Relaxed structures from a DFT study of the reaction O-H* + AlMe2(OiPr) → O-AlMe(OiPr)* + CH4 (first ligand exchange) on hydroxylated monoclinic HfO2(-111), with 2.3 terminal OH and 2.3 bridging OH per nm²

They can include metastable forms, forms that only their symmetry keeps from distorting, and reference structures, such as a clean host or a free molecule. Many lattices were held, and may come from another functional. Learned potentials proposed many of the starting structures, and made any amorphous part.

A slab (1 Al, 4 C, 21 H, 36 Hf and 79 O atoms), relaxed in r2SCAN+rVV10 with the first 45 atoms held:
141
Lattice="11.8704 0 0 -4.9449 11.0328 0 0 0 27.5" pbc="T T F"
H 5.751 0.775 6.004
H 0.148 4.439 6
H 6.411 8.122 6.001
O 6.536 0.742 6.556
O 0.933 4.409 6.553
O 7.196 8.091 6.554
H 7.313 2.317 6.789
H 1.708 5.995 6.787
H -3.897 9.674 6.787
O 7.827 3.063 7.194
O 2.221 6.74 7.193
O -3.384 10.418 7.194
O 10.59 0.437 7.717
O 4.985 4.115 7.717
O -0.62 7.793 7.717
O 4.18 0.523 7.891
O -1.425 4.201 7.891
O 4.84 7.878 7.891
O 1.743 1.992 8.309
Hf 9.5 2.307 8.263
O 8.008 5.67 8.308
Hf 3.895 5.984 8.263
O 2.403 9.348 8.307
Hf -1.71 9.662 8.263
Hf 6.26 0.164 8.485
O 8.253 0.694 8.528
Hf 3.756 2.563 8.468
Hf 0.655 3.841 8.484
O 2.648 4.372 8.528
Hf -1.849 6.241 8.467
Hf 6.92 7.519 8.484
O -2.957 8.05 8.527
Hf 4.416 9.918 8.467
Hf 0.508 0.409 8.787
Hf 6.774 4.087 8.787
Hf 1.168 7.764 8.787
O 5.817 2.115 9.188
O 0.213 5.793 9.187
O 6.478 9.47 9.187
O -0.555 2.245 9.378
O 5.71 5.923 9.378
O 0.105 9.6 9.378
O 8.502 3.201 9.728
O 2.897 6.879 9.728
O -2.708 10.556 9.728
O 3.696 2.765 10.434
O -1.902 6.441 10.434
O 4.36 10.115 10.434
O 6.607 0.146 10.782
O 1.007 3.827 10.784
O 7.271 7.518 10.791
O 0.208 0.294 10.938
O 6.467 3.979 10.942
O 0.865 7.651 10.937
Hf 5.491 1.983 11.291
Hf -0.108 5.654 11.292
Hf 6.147 9.332 11.29
Hf -0.271 2.278 11.542
Hf 0.386 9.629 11.539
O 4.223 0.411 11.614
O -1.377 4.089 11.619
Hf 5.993 5.963 11.579
O 4.881 7.77 11.612
O 9.623 1.682 11.665
Hf 8.508 3.499 11.749
O 4.019 5.359 11.684
O -1.598 9.038 11.666
Hf -2.697 10.855 11.745
Hf 2.913 7.169 11.76
Hf 8.357 0.122 11.973
Hf 2.754 3.793 11.984
Hf -2.849 7.463 11.977
O 8.039 5.48 12.331
O 1.766 1.795 12.351
O 2.418 9.147 12.35
O 7.233 1.953 12.49
O 1.635 5.628 12.506
O -3.98 9.308 12.535
O 4.54 3.001 12.838
O -1.05 6.687 12.836
O 5.215 10.365 12.837
O -0.286 2.513 13.576
O 5.984 6.231 13.602
O 0.344 9.86 13.576
O 8.802 3.512 13.909
O -2.417 10.877 13.91
O 3.203 7.202 13.956
O 3.071 11.027 14.049
O 2.415 3.648 14.08
O -3.16 7.342 14.074
Hf 1.463 1.686 14.508
Hf 7.712 5.355 14.492
Hf 2.113 9.035 14.488
O 5.581 1.373 14.728
O -0.01 5.065 14.715
Hf -3.634 9.287 14.736
Hf 7.58 1.921 14.783
Hf 4.486 3.204 14.803
Hf 1.989 5.605 14.793
Hf -1.113 6.874 14.801
O 6.26 8.758 14.803
Hf 5.141 10.581 14.796
O 0.251 0.087 15.023
Hf -1.269 3.471 15.026
O 6.497 3.737 14.968
O 0.887 7.447 15.01
Hf -0.611 10.82 15.038
Hf 4.995 7.153 15.183
O 9.653 1.567 15.405
O 4.044 5.214 15.403
O -1.618 8.938 15.46
O 3.89 9.081 15.509
O 3.254 1.65 15.573
O -2.327 5.329 15.558
O 6.797 6.299 16.025
O 0.412 2.72 16.092
O 1.065 10.064 16.092
H 0.926 3.477 16.487
H 1.587 10.823 16.479
O 7.3 1.308 16.715
O 1.689 5.03 16.73
O -3.9 8.709 16.846
H 8.108 1.262 17.235
H 2.498 4.967 17.246
H -3.031 8.781 17.262
Al 6.998 7.284 17.449
O 5.222 7.605 17.351
H 3.436 8.525 17.739
H 5.233 10.25 17.749
C 4.374 8.324 18.266
C 5.019 9.646 18.638
H 8.79 6.283 18.972
C 7.763 6.638 19.116
H 3.659 6.504 19.177
H 5.966 9.487 19.167
H 4.361 10.227 19.291
H 7.193 5.791 19.514
C 4.098 7.457 19.481
H 7.8 7.397 19.906
H 5.021 7.253 20.031
H 3.397 7.958 20.154

A slab (1 Al, 4 C, 21 H, 36 Hf and 79 O atoms), relaxed in r2SCAN+rVV10 with the first 45 atoms held:
141
Lattice="11.8704 0 0 -4.9449 11.0328 0 0 0 27.5" pbc="T T F"
H 5.751 0.775 6.004
H 0.148 4.439 6
H 6.411 8.122 6.001
O 6.536 0.742 6.556
O 0.933 4.409 6.553
O 7.196 8.091 6.554
H 7.313 2.317 6.789
H 1.708 5.995 6.787
H -3.897 9.674 6.787
O 7.827 3.063 7.194
O 2.221 6.74 7.193
O -3.384 10.418 7.194
O 10.59 0.437 7.717
O 4.985 4.115 7.717
O -0.62 7.793 7.717
O 4.18 0.523 7.891
O -1.425 4.201 7.891
O 4.84 7.878 7.891
O 1.743 1.992 8.309
Hf 9.5 2.307 8.263
O 8.008 5.67 8.308
Hf 3.895 5.984 8.263
O 2.403 9.348 8.307
Hf -1.71 9.662 8.263
Hf 6.26 0.164 8.485
O 8.253 0.694 8.528
Hf 3.756 2.563 8.468
Hf 0.655 3.841 8.484
O 2.648 4.372 8.528
Hf -1.849 6.241 8.467
Hf 6.92 7.519 8.484
O -2.957 8.05 8.527
Hf 4.416 9.918 8.467
Hf 0.508 0.409 8.787
Hf 6.774 4.087 8.787
Hf 1.168 7.764 8.787
O 5.817 2.115 9.188
O 0.213 5.793 9.187
O 6.478 9.47 9.187
O -0.555 2.245 9.378
O 5.71 5.923 9.378
O 0.105 9.6 9.378
O 8.502 3.201 9.728
O 2.897 6.879 9.728
O -2.708 10.556 9.728
O 3.696 2.764 10.434
O -1.902 6.441 10.434
O 4.36 10.115 10.434
O 6.607 0.146 10.782
O 1.007 3.828 10.784
O 7.271 7.518 10.792
O 0.208 0.294 10.938
O 6.467 3.979 10.942
O 0.865 7.651 10.936
Hf 5.491 1.983 11.291
Hf -0.108 5.655 11.292
Hf 6.148 9.332 11.29
Hf -0.27 2.278 11.541
Hf 0.386 9.629 11.54
O 4.224 0.412 11.617
O -1.377 4.09 11.62
Hf 5.993 5.964 11.581
O 4.881 7.771 11.61
O 9.623 1.682 11.666
Hf 8.508 3.499 11.749
O 4.019 5.359 11.684
O -1.597 9.039 11.667
Hf -2.696 10.856 11.745
Hf 2.914 7.17 11.76
Hf 8.357 0.122 11.972
Hf 2.755 3.793 11.983
Hf -2.848 7.463 11.977
O 1.767 1.796 12.35
O 8.038 5.481 12.332
O 2.419 9.147 12.35
O 7.234 1.952 12.491
O 1.636 5.629 12.507
O -3.98 9.309 12.535
O 4.541 3.002 12.838
O -1.049 6.69 12.835
O 5.215 10.364 12.836
O -0.286 2.512 13.573
O 5.981 6.236 13.604
O 0.346 9.857 13.577
O 8.802 3.512 13.908
O -2.415 10.878 13.909
O 3.204 7.204 13.957
O 3.072 11.024 14.05
O 2.417 3.648 14.078
O -3.16 7.343 14.074
Hf 1.463 1.687 14.507
Hf 7.712 5.356 14.491
Hf 2.116 9.034 14.49
O 5.582 1.374 14.726
O -0.012 5.065 14.705
Hf -3.632 9.289 14.735
Hf 7.581 1.921 14.781
Hf 4.487 3.205 14.803
Hf 1.99 5.603 14.789
Hf -1.111 6.874 14.8
O 6.263 8.761 14.808
Hf 5.144 10.582 14.793
O 0.252 0.088 15.018
Hf -1.267 3.472 15.024
O 6.497 3.738 14.968
O 0.89 7.445 15.018
Hf -0.609 10.821 15.037
Hf 4.998 7.155 15.193
O 9.653 1.566 15.403
O 4.042 5.217 15.409
O -1.615 8.939 15.459
O 3.895 9.079 15.511
O 3.255 1.651 15.573
O -2.327 5.331 15.557
O 6.793 6.3 16.022
O 0.412 2.72 16.087
O 1.066 10.065 16.092
H 0.927 3.482 16.48
H 1.588 10.823 16.48
O 7.296 1.31 16.713
O 1.671 5.004 16.717
O -3.889 8.719 16.847
H 8.1 1.274 17.24
H -3.012 8.782 17.248
H 2.468 4.965 17.256
Al 7.032 7.277 17.448
O 5.262 7.625 17.382
H 2.595 7.569 17.512
H 4.26 9.375 17.794
C 4.444 8.406 18.274
C 3.116 7.704 18.465
H 8.841 6.063 18.752
H 3.267 6.721 18.923
C 7.902 6.556 19.03
H 2.458 8.291 19.111
H 6.123 9.143 19.433
H 7.286 5.793 19.519
C 5.17 8.627 19.588
H 8.144 7.306 19.791
H 5.366 7.677 20.093
H 4.563 9.249 20.249

A slab (1 Al, 4 C, 21 H, 36 Hf and 79 O atoms), relaxed in r2SCAN+rVV10 with the first 45 atoms held:
141
Lattice="11.8704 0 0 -4.9449 11.0328 0 0 0 27.5" pbc="T T F"
H 5.751 0.775 6.004
H 0.148 4.439 6
H 6.411 8.122 6.001
O 6.536 0.742 6.556
O 0.933 4.409 6.553
O 7.196 8.091 6.554
H 7.313 2.317 6.789
H 1.708 5.995 6.787
H -3.897 9.674 6.787
O 7.827 3.063 7.194
O 2.221 6.74 7.193
O -3.384 10.418 7.194
O 10.59 0.437 7.717
O 4.985 4.115 7.717
O -0.62 7.793 7.717
O 4.18 0.523 7.891
O -1.425 4.201 7.891
O 4.84 7.878 7.891
O 1.743 1.992 8.309
Hf 9.5 2.307 8.263
O 8.008 5.67 8.308
Hf 3.895 5.984 8.263
O 2.403 9.348 8.307
Hf -1.71 9.662 8.263
Hf 6.26 0.164 8.485
O 8.253 0.694 8.528
Hf 3.756 2.563 8.468
Hf 0.655 3.841 8.484
O 2.648 4.372 8.528
Hf -1.849 6.241 8.467
Hf 6.92 7.519 8.484
O -2.957 8.05 8.527
Hf 4.416 9.918 8.467
Hf 0.508 0.409 8.787
Hf 6.774 4.087 8.787
Hf 1.168 7.764 8.787
O 5.817 2.115 9.188
O 0.213 5.793 9.187
O 6.478 9.47 9.187
O -0.555 2.245 9.378
O 5.71 5.923 9.378
O 0.105 9.6 9.378
O 8.502 3.201 9.728
O 2.897 6.879 9.728
O -2.708 10.556 9.728
O 3.698 2.753 10.434
O -1.908 6.442 10.432
O 4.355 10.121 10.433
O 6.605 0.149 10.79
O 1.009 3.818 10.78
O 7.27 7.501 10.783
O 0.207 0.299 10.935
O 6.475 3.978 10.936
O 0.867 7.661 10.941
Hf 5.494 1.975 11.29
Hf -0.108 5.651 11.281
Hf 6.148 9.336 11.289
Hf -0.269 2.272 11.538
Hf 5.995 5.956 11.542
O 4.226 0.412 11.638
O -1.378 4.086 11.609
O 4.886 7.769 11.616
Hf 0.387 9.638 11.595
O 9.621 1.683 11.671
Hf 8.512 3.494 11.75
O 4.018 5.365 11.667
Hf 2.901 7.181 11.748
O -1.586 9.033 11.683
Hf -2.69 10.84 11.757
Hf 8.353 0.121 11.982
Hf 2.759 3.801 11.968
Hf -2.853 7.471 11.981
O 1.777 1.779 12.36
O 8.035 5.474 12.355
O 2.422 9.16 12.361
O 7.232 1.952 12.508
O 1.632 5.635 12.487
O -3.974 9.308 12.484
O 4.565 3.021 12.827
O -1.054 6.669 12.82
O 5.199 10.367 12.832
O -0.278 2.525 13.567
O 5.985 6.204 13.579
O 0.351 9.873 13.636
O 8.804 3.52 13.914
O 3.203 7.199 13.908
O 2.431 3.683 14.044
O -2.392 10.848 13.993
O -3.163 7.338 14.081
O 3.085 11.026 14.082
Hf 1.469 1.68 14.494
Hf 7.743 5.367 14.499
Hf 2.098 9.041 14.507
O 0.009 5.03 14.713
O 6.233 8.754 14.7
O 5.594 1.421 14.799
Hf 7.592 1.937 14.806
Hf 4.502 3.26 14.781
Hf 1.999 5.599 14.787
Hf -1.079 6.811 14.775
Hf -3.687 9.286 14.796
Hf 5.126 10.574 14.794
O 0.21 0.105 14.966
Hf -1.259 3.443 15.032
O 6.521 3.791 15.005
Hf 4.992 7.155 15.027
O 0.918 7.411 14.999
Hf -0.609 10.91 15.186
O 9.662 1.569 15.403
O 4.06 5.265 15.415
O 3.261 1.772 15.513
O -1.457 8.789 15.462
O -2.329 5.309 15.56
O 3.924 9.013 15.563
O 0.426 2.698 16.09
O 6.704 6.429 16.091
O 1.159 10.071 16.093
H 0.944 3.463 16.475
H 7.227 7.15 16.513
H 1.672 10.791 16.537
O 1.699 4.971 16.708
O -3.713 8.836 16.722
O 7.352 1.382 16.752
Al -2.029 8.911 17.182
O -1.484 10.641 17.162
H 8.164 1.357 17.267
H 2.483 4.943 17.265
H 2.732 1.434 17.739
H 5.222 1.426 18.008
H -0.874 6.732 17.962
C 3.231 0.581 18.211
C -1.224 7.659 18.438
C 4.565 1.016 18.781
H -3.573 10.676 18.802
H -0.343 8.094 18.922
H 5.079 0.163 19.235
H -1.92 7.348 19.225
C -2.634 11.01 19.255
H 4.419 1.781 19.549
H -2.153 10.162 19.756
H 2.072 0.72 20.02

A slab (1 Al, 4 C, 21 H, 36 Hf and 79 O atoms), relaxed in r2SCAN+rVV10 with the first 45 atoms held:
141
Lattice="11.8704 0 0 -4.9449 11.0328 0 0 0 27.5" pbc="T T F"
H 5.751 0.775 6.004
H 0.148 4.439 6
H 6.411 8.122 6.001
O 6.536 0.742 6.556
O 0.933 4.409 6.553
O 7.196 8.091 6.554
H 7.313 2.317 6.789
H 1.708 5.995 6.787
H -3.897 9.674 6.787
O 7.827 3.063 7.194
O 2.221 6.74 7.193
O -3.384 10.418 7.194
O 10.59 0.437 7.717
O 4.985 4.115 7.717
O -0.62 7.793 7.717
O 4.18 0.523 7.891
O -1.425 4.201 7.891
O 4.84 7.878 7.891
O 1.743 1.992 8.309
Hf 9.5 2.307 8.263
O 8.008 5.67 8.308
Hf 3.895 5.984 8.263
O 2.403 9.348 8.307
Hf -1.71 9.662 8.263
Hf 6.26 0.164 8.485
O 8.253 0.694 8.528
Hf 3.756 2.563 8.468
Hf 0.655 3.841 8.484
O 2.648 4.372 8.528
Hf -1.849 6.241 8.467
Hf 6.92 7.519 8.484
O -2.957 8.05 8.527
Hf 4.416 9.918 8.467
Hf 0.508 0.409 8.787
Hf 6.774 4.087 8.787
Hf 1.168 7.764 8.787
O 5.817 2.116 9.188
O 0.213 5.793 9.187
O 6.478 9.47 9.187
O -0.556 2.245 9.378
O 5.71 5.923 9.378
O 0.104 9.6 9.378
O 8.502 3.201 9.728
O 2.897 6.879 9.728
O -2.708 10.556 9.728
O 3.699 2.759 10.435
O -1.909 6.442 10.433
O 4.363 10.118 10.434
O 6.611 0.163 10.791
O 1.002 3.824 10.782
O 7.272 7.505 10.784
O 0.205 0.295 10.937
O 6.474 3.972 10.938
O 0.862 7.656 10.941
Hf 5.487 1.978 11.291
Hf -0.114 5.66 11.29
Hf 6.157 9.332 11.292
Hf -0.274 2.274 11.539
Hf 5.995 5.955 11.542
O 4.221 0.415 11.612
O -1.382 4.089 11.615
O 4.889 7.767 11.62
Hf 0.388 9.641 11.58
O 9.613 1.683 11.667
Hf 8.514 3.5 11.745
O 4.018 5.36 11.665
Hf 2.903 7.177 11.749
O -1.586 9.037 11.685
Hf -2.692 10.847 11.76
Hf 8.362 0.107 11.977
Hf 2.752 3.8 11.973
Hf -2.851 7.471 11.984
O 1.758 1.792 12.35
O 2.434 9.158 12.331
O 8.032 5.473 12.351
O 7.23 1.953 12.535
O 1.629 5.631 12.49
O -3.97 9.306 12.506
O 4.555 3.01 12.837
O -1.065 6.679 12.837
O 5.215 10.365 12.836
O -0.316 2.505 13.576
O 5.979 6.19 13.575
O 0.379 9.91 13.603
O 8.793 3.522 13.91
O 3.198 7.19 13.908
O 2.411 3.671 14.049
O -2.402 10.881 13.955
O -3.19 7.326 14.08
O 3.105 11.02 14.074
Hf 1.453 1.68 14.488
Hf 7.728 5.364 14.508
Hf 2.107 9.034 14.493
Hf 7.577 1.933 14.735
O -0.024 5.051 14.727
O 6.255 8.743 14.714
O 5.601 1.403 14.803
Hf 4.481 3.226 14.796
Hf 1.975 5.599 14.782
Hf -1.119 6.882 14.802
Hf -3.616 9.283 14.792
Hf 5.152 10.552 14.801
O 0.227 0.091 15.01
Hf -1.271 3.466 15.037
O 6.516 3.765 15.025
Hf 4.997 7.15 15.026
O 0.892 7.415 14.967
Hf -0.61 10.831 15.184
O 4.048 5.245 15.404
O -1.561 8.892 15.403
O 9.593 1.583 15.459
O 3.23 1.726 15.509
O -2.351 5.328 15.573
O 3.939 9.007 15.559
O 1.192 9.976 16.027
O 0.405 2.71 16.091
O 6.678 6.399 16.091
H 0.926 3.471 16.476
H 7.192 7.157 16.486
O 1.692 4.987 16.713
O 7.954 8.705 16.728
O 7.313 1.355 16.844
H 2.499 4.94 17.235
H -3.105 8.64 17.242
H 8.183 1.425 17.258
O 4.565 0.253 17.351
Al 1.395 10.965 17.449
H 2.79 1.193 17.742
H 4.603 2.901 17.743
C 3.727 0.983 18.267
C 4.386 2.3 18.634
H 3.213 10.054 19
C 2.158 10.331 19.12
H 5.333 2.134 19.16
H -1.951 10.206 19.181
H 3.736 2.888 19.287
C 3.446 0.121 19.483
H 1.64 9.435 19.48
H 7.062 0.037 19.928
H -0.577 10.938 20.03
H 2.753 0.629 20.159

A slab (1 Al, 4 C, 21 H, 36 Hf and 79 O atoms), relaxed in r2SCAN+rVV10 with the first 45 atoms held:
141
Lattice="11.8704 0 0 -4.9449 11.0328 0 0 0 27.5" pbc="T T F"
H 5.751 0.775 6.004
H 0.148 4.439 6
H 6.411 8.122 6.001
O 6.536 0.742 6.556
O 0.933 4.409 6.553
O 7.196 8.091 6.554
H 7.313 2.317 6.789
H 1.708 5.995 6.787
H -3.897 9.674 6.787
O 7.827 3.063 7.194
O 2.221 6.74 7.193
O -3.384 10.418 7.194
O 10.59 0.437 7.717
O 4.985 4.115 7.717
O -0.62 7.793 7.717
O 4.18 0.523 7.891
O -1.425 4.201 7.891
O 4.84 7.878 7.891
O 1.743 1.992 8.309
Hf 9.5 2.307 8.263
O 8.008 5.67 8.308
Hf 3.895 5.984 8.263
O 2.403 9.348 8.307
Hf -1.71 9.662 8.263
Hf 6.26 0.164 8.485
O 8.253 0.694 8.528
Hf 3.756 2.563 8.468
Hf 0.655 3.841 8.484
O 2.648 4.372 8.528
Hf -1.849 6.241 8.467
Hf 6.92 7.519 8.484
O -2.957 8.05 8.527
Hf 4.416 9.918 8.467
Hf 0.508 0.409 8.787
Hf 6.774 4.087 8.787
Hf 1.168 7.764 8.787
O 5.817 2.116 9.188
O 0.213 5.793 9.187
O 6.478 9.47 9.187
O -0.556 2.245 9.378
O 5.71 5.923 9.378
O 0.104 9.6 9.378
O 8.502 3.201 9.728
O 2.897 6.879 9.728
O -2.708 10.556 9.728
O 3.697 2.753 10.434
O -1.908 6.442 10.432
O 4.356 10.121 10.433
O 6.605 0.149 10.79
O 1.009 3.818 10.78
O 7.271 7.5 10.783
O 0.207 0.299 10.935
O 6.475 3.978 10.936
O 0.867 7.66 10.941
Hf 5.494 1.976 11.29
Hf -0.109 5.651 11.281
Hf 6.149 9.336 11.288
Hf -0.268 2.272 11.539
Hf 5.996 5.956 11.542
O 4.227 0.412 11.64
O -1.378 4.087 11.61
O 4.887 7.768 11.617
Hf 0.387 9.637 11.592
O 9.622 1.683 11.673
Hf 8.513 3.493 11.75
O 4.019 5.365 11.666
Hf 2.902 7.18 11.747
O -1.586 9.033 11.683
Hf -2.69 10.841 11.758
Hf 8.354 0.12 11.981
Hf 2.759 3.801 11.968
Hf -2.854 7.472 11.983
O 1.777 1.78 12.361
O 8.036 5.474 12.355
O 2.424 9.16 12.356
O 7.232 1.952 12.508
O 1.632 5.634 12.487
O -3.974 9.309 12.484
O 4.564 3.023 12.826
O -1.056 6.668 12.821
O 5.198 10.364 12.832
O -0.279 2.527 13.567
O 5.986 6.204 13.58
O 0.351 9.866 13.632
O 8.802 3.52 13.914
O 3.204 7.197 13.906
O 2.431 3.682 14.045
O -2.39 10.85 13.995
O -3.165 7.338 14.084
O 3.085 11.025 14.08
Hf 1.471 1.682 14.497
Hf 7.743 5.366 14.499
Hf 2.102 9.039 14.503
O 0.008 5.031 14.716
O 6.234 8.754 14.705
O 5.591 1.42 14.786
Hf 7.589 1.937 14.806
Hf 4.499 3.259 14.782
Hf 1.998 5.6 14.788
Hf -1.079 6.811 14.776
Hf -3.687 9.29 14.796
Hf 5.126 10.574 14.795
O 0.207 0.11 14.959
Hf -1.261 3.442 15.033
O 6.52 3.79 15.007
Hf 4.991 7.155 15.028
O 0.918 7.411 15.001
Hf -0.6 10.905 15.179
O 9.655 1.571 15.409
O 4.061 5.266 15.416
O 3.26 1.772 15.52
O -1.459 8.789 15.459
O -2.33 5.308 15.562
O 3.926 9.011 15.561
O 0.423 2.7 16.092
O 6.703 6.428 16.093
O 1.175 10.074 16.079
H 0.943 3.462 16.478
H 7.224 7.145 16.52
H 1.683 10.805 16.515
O 1.701 4.969 16.708
O -3.707 8.887 16.728
O 7.325 1.373 16.751
Al -2.021 8.926 17.18
O -1.405 10.63 17.172
H 8.132 1.349 17.275
H 2.486 4.936 17.262
H 3.774 1.519 17.83
H 1.385 0.907 17.992
H -1.449 6.601 18.093
C 3.499 0.55 18.26
C -1.259 7.634 18.416
H -0.173 7.751 18.502
C 2.081 0.63 18.788
H 5.515 0.088 18.869
H -3.179 10.697 19.203
C 4.518 0.153 19.31
H -1.678 7.707 19.426
H 2.013 1.374 19.585
H -0.679 10.217 19.751
H 4.542 0.897 20.11
